Relaxed structures from a DFT study of these cases:
- solid Ti(C9H13)(C5H5)Cl2 (C9H13 has SMILES CCCCc1ccc[cH-]1); molecular crystal, 4 formula units per primitive cell, hypothetical packing copied from the Zr analogue
- gaseous Ti(C9H13)(C5H5)Cl2 (C9H13 has SMILES CCCCc1ccc[cH-]1); 4 formula units per primitive cell, hypothetical packing copied from the Zr analogue

They can include metastable forms, forms that only their symmetry keeps from distorting, and reference structures, such as a clean host or a free molecule. Many lattices were held, and may come from another functional.

The crystal (Ti(C9H13)(C5H5)Cl2), relaxed in rev-vdW-DF2 with the lattice free:
{"group": "Pna2_1", "cell": {"a": 6.528, "b": 20.914, "c": 10.154}, "sites": [["C", "4a", 0.0315, 0.149, 0.2838], ["C", "4a", 0.0382, 0.3579, 0.9657], ["C", "4a", 0.0425, 0.4223, 0.6902], ["C", "4a", 0.0516, 0.141, 0.1338], ["C", "4a", 0.0625, 0.3547, 0.6744], ["C", "4a", 0.0703, 0.425, 0.9829], ["C", "4a", 0.1081, 0.6086, 0.8418], ["C", "4a", 0.1427, 0.9018, 0.0983], ["C", "4a", 0.1489, 0.8722, 0.5682], ["C", "4a", 0.2111, 0.326, 0.0177], ["C", "4a", 0.2242, 0.4511, 0.6431], ["C", "4a", 0.2371, 0.1635, 0.3508], ["C", "4a", 0.2391, 0.9332, 0.5475], ["C", "4a", 0.245, 0.8426, 0.1151], ["Cl", "4a", 0.0551, 0.196, 0.8181], ["Cl", "4a", 0.0643, 0.0304, 0.8435], ["H", "4a", 0.0121, 0.0916, 0.5612], ["H", "4a", 0.033, 0.3803, 0.3967], ["H", "4a", 0.0356, 0.5373, 0.4544], ["H", "4a", 0.0357, 0.8949, 0.8258], ["H", "4a", 0.0513, 0.6809, 0.2012], ["H", "4a", 0.0631, 0.5989, 0.7392], ["H", "4a", 0.0785, 0.812, 0.8043], ["H", "4a", 0.0905, 0.5533, 0.231], ["H", "4a", 0.0959, 0.6641, 0.4212], ["H", "4a", 0.1186, 0.185, 0.0917], ["H", "4a", 0.1592, 0.1019, 0.1109], ["H", "4a", 0.17, 0.9786, 0.5747], ["H", "4a", 0.1734, 0.5642, 0.883], ["H", "4a", 0.1834, 0.7957, 0.092], ["H", "4a", 0.1961, 0.7072, 0.8066], ["H", "4a", 0.2091, 0.1751, 0.4556], ["H", "4a", 0.2371, 0.2746, 0.0144], ["H", "4a", 0.2402, 0.0018, 0.1453], ["Ti", "4a", 0.1859, 0.8879, 0.3302]]}

A free molecule (14 C, 2 Cl, 18 H and 1 Ti atoms), relaxed in rev-vdW-DF2:
35
pbc="F F F"
H 3.611 4.136 -2.054
H 4.077 2.577 -1.336
H 2.623 3.426 -0.764
H 2.999 2.321 -3.626
H 1.524 3.069 -3.006
H 2.756 0.447 -1.968
H 1.41 0.559 -3.109
H 1.371 1.603 -0.208
H 0.044 1.786 -1.367
H -3.735 -2.153 0.619
H -4.05 0.117 2.031
H -1.723 -3.559 1.752
H -2.183 0.173 3.957
H -0.722 -2.085 3.776
H 0.453 -3.161 0.887
H -1.658 -2.871 -0.803
H 1.9 -0.903 0.779
H -1.482 -0.428 -1.913
Cl 0.316 0.599 2.514
Cl -2.262 1.272 0.275
C 3.218 3.188 -1.659
C 2.392 2.45 -2.714
C 1.894 1.074 -2.26
C 0.896 1.142 -1.089
C -3.149 -1.853 1.484
C -3.33 -0.666 2.243
C -2.086 -2.589 2.079
C -2.354 -0.639 3.257
C -1.575 -1.828 3.153
C 0.229 -2.291 0.275
C -0.876 -2.139 -0.617
C 1.007 -1.113 0.196
C -0.77 -0.866 -1.219
C 0.391 -0.212 -0.711
Ti -1.157 -0.585 1.149

A free molecule (14 C, 2 Cl, 18 H and 1 Ti atoms), relaxed in rev-vdW-DF2:
35
pbc="F F F"
H -3.79 -2.157 3.674
H -2.578 -3.454 3.783
H -3.497 -3.219 2.28
H -1.476 -1.195 3.451
H -2.393 -0.968 1.958
H -1.276 -2.991 0.965
H -0.373 -3.23 2.467
H 0.754 -1.001 2.169
H 1.081 -2.125 0.84
H 1.682 0.916 -4.049
H 3.916 1.23 -2.575
H -0.179 2.626 -3.108
H 3.428 3.092 -0.704
H 0.88 3.916 -0.98
H -1.309 2.472 -0.74
H -1.273 0.553 -2.666
H -0.387 1.363 1.531
H -0.349 -1.705 -1.551
Cl 2.43 1.149 0.985
Cl 2.362 -1.07 -1.698
C -3.008 -2.691 3.114
C -1.93 -1.737 2.601
C -0.829 -2.457 1.824
C 0.288 -1.525 1.317
C 1.811 1.622 -3.233
C 2.996 1.796 -2.461
C 0.83 2.503 -2.725
C 2.738 2.769 -1.477
C 1.387 3.187 -1.609
C -0.99 1.441 -0.615
C -0.969 0.434 -1.629
C -0.53 0.851 0.583
C -0.508 -0.762 -1.035
C -0.215 -0.516 0.333
Ti 1.275 0.879 -1.02

A free molecule (14 C, 2 Cl, 18 H and 1 Ti atoms), relaxed in rev-vdW-DF2:
35
pbc="F F F"
H -3.532 -2.259 -3.874
H -4.114 -3.161 -2.455
H -2.487 -3.471 -3.099
H -3.407 -0.813 -1.818
H -1.793 -1.123 -2.465
H -1.462 -2.953 -0.775
H -3.09 -2.667 -0.143
H -2.443 -0.332 0.526
H -1.469 -1.576 1.326
H 3.963 0.393 1.469
H 2.716 0.991 3.778
H 3.32 2.301 -0.336
H 1.229 3.19 3.384
H 1.574 3.991 0.835
H 1.403 1.902 -1.678
H 2.852 -0.241 -0.835
H -1.157 1.472 -0.995
H 1.159 -1.946 0.368
Cl -0.935 2.266 1.676
Cl 0.658 -0.6 2.856
C -3.229 -2.681 -2.904
C -2.656 -1.609 -1.978
C -2.228 -2.169 -0.622
C -1.679 -1.108 0.351
C 3.31 1.246 1.639
C 2.67 1.573 2.864
C 2.966 2.247 0.69
C 1.893 2.73 2.66
C 2.068 3.146 1.308
C 1.022 1.028 -1.156
C 1.781 -0.102 -0.718
C -0.331 0.789 -0.823
C 0.887 -1.008 -0.108
C -0.43 -0.461 -0.158
Ti 0.975 1.017 1.208
